Relaxed structures from a DFT study of the reaction Ru(Me-amd)2(CO)2* + H* → Ru(Me-amd)(CO)2* + HMe-amd* on Ru(0001) precovered with 10.1 H per nm²

They can include metastable forms and reference structures, such as a clean host or a free molecule. Learned potentials proposed many of the starting structures, and made any amorphous part.

A slab (H16Ru100), relaxed in rev-vdW-DF2 with the first 50 atoms held:
116
Lattice="13.5531 0 0 -6.7765 11.7373 0 0 0 27.5" pbc="T T F"
Ru 0 1.565 6
Ru 2.711 1.565 6
Ru 5.421 1.565 6
Ru 8.132 1.565 6
Ru 10.842 1.565 6
Ru -1.355 3.912 6
Ru 1.355 3.912 6
Ru 4.066 3.912 6
Ru 6.777 3.912 6
Ru 9.487 3.912 6
Ru -2.711 6.26 6
Ru 0 6.26 6
Ru 2.711 6.26 6
Ru 5.421 6.26 6
Ru 8.132 6.26 6
Ru -4.066 8.607 6
Ru -1.355 8.607 6
Ru 1.355 8.607 6
Ru 4.066 8.607 6
Ru 6.776 8.607 6
Ru -5.421 10.955 6
Ru -2.711 10.955 6
Ru 0 10.955 6
Ru 2.711 10.955 6
Ru 5.421 10.955 6
Ru 1.355 0.782 8.138
Ru 4.066 0.782 8.138
Ru 6.777 0.782 8.138
Ru 9.487 0.782 8.138
Ru 12.198 0.782 8.138
Ru 0 3.13 8.138
Ru 2.711 3.13 8.138
Ru 5.421 3.13 8.138
Ru 8.132 3.13 8.138
Ru 10.843 3.13 8.138
Ru -1.355 5.477 8.138
Ru 1.355 5.477 8.138
Ru 4.066 5.477 8.138
Ru 6.777 5.477 8.138
Ru 9.487 5.477 8.138
Ru -2.711 7.825 8.138
Ru 0 7.825 8.138
Ru 2.711 7.825 8.138
Ru 5.421 7.825 8.138
Ru 8.132 7.825 8.138
Ru -4.066 10.172 8.138
Ru -1.355 10.172 8.138
Ru 1.355 10.172 8.138
Ru 4.066 10.172 8.138
Ru 6.777 10.172 8.138
Ru 0 1.56 10.261
Ru 2.709 1.566 10.266
Ru 5.422 1.566 10.268
Ru 8.131 1.565 10.268
Ru 10.844 1.565 10.27
Ru -1.353 3.914 10.256
Ru 1.356 3.912 10.253
Ru 4.066 3.914 10.257
Ru 6.777 3.916 10.258
Ru 9.487 3.914 10.257
Ru -2.711 6.263 10.269
Ru 0 6.256 10.272
Ru 2.713 6.258 10.258
Ru 5.425 6.254 10.259
Ru 8.132 6.261 10.268
Ru -4.069 8.605 10.251
Ru -1.353 8.605 10.266
Ru 1.359 8.605 10.269
Ru 4.072 8.605 10.263
Ru 6.779 8.602 10.267
Ru -5.416 10.952 10.266
Ru -2.712 10.956 10.266
Ru 0.001 10.956 10.27
Ru 2.713 10.952 10.27
Ru 5.426 10.952 10.266
Ru 4.073 5.484 12.324
Ru 6.781 5.49 12.327
Ru 9.479 5.482 12.326
Ru -2.739 7.83 12.341
Ru 5.438 7.792 12.343
Ru 8.144 7.821 12.325
Ru -4.061 10.131 12.343
Ru 1.355 0.759 12.392
Ru 4.068 0.758 12.392
Ru 6.781 0.784 12.391
Ru 9.49 0.781 12.392
Ru 12.195 0.781 12.39
Ru 0.002 3.15 12.385
Ru 2.728 3.163 12.362
Ru 5.421 3.168 12.362
Ru 8.132 3.168 12.362
Ru 10.827 3.163 12.364
Ru -1.398 5.475 12.37
Ru 1.395 5.475 12.366
Ru -0.017 7.831 12.394
Ru 2.732 7.796 12.363
Ru 4.072 10.148 12.394
Ru 6.801 10.14 12.368
Ru -1.37 10.162 12.363
Ru 1.352 10.171 12.393
H 8.135 0.008 13.438
H 10.847 -0.001 13.429
H -1.352 2.377 13.409
H 1.357 2.369 13.4
H 4.065 2.393 13.411
H 6.773 2.409 13.413
H 9.484 2.401 13.42
H 0.003 4.683 13.41
H -1.403 7.037 13.421
H 1.39 7.011 13.423
H 5.449 9.342 13.421
H -0.021 9.374 13.436
H 2.73 9.367 13.422
H -6.763 11.727 13.425
H -4.072 11.716 13.423
H -1.377 11.735 13.435
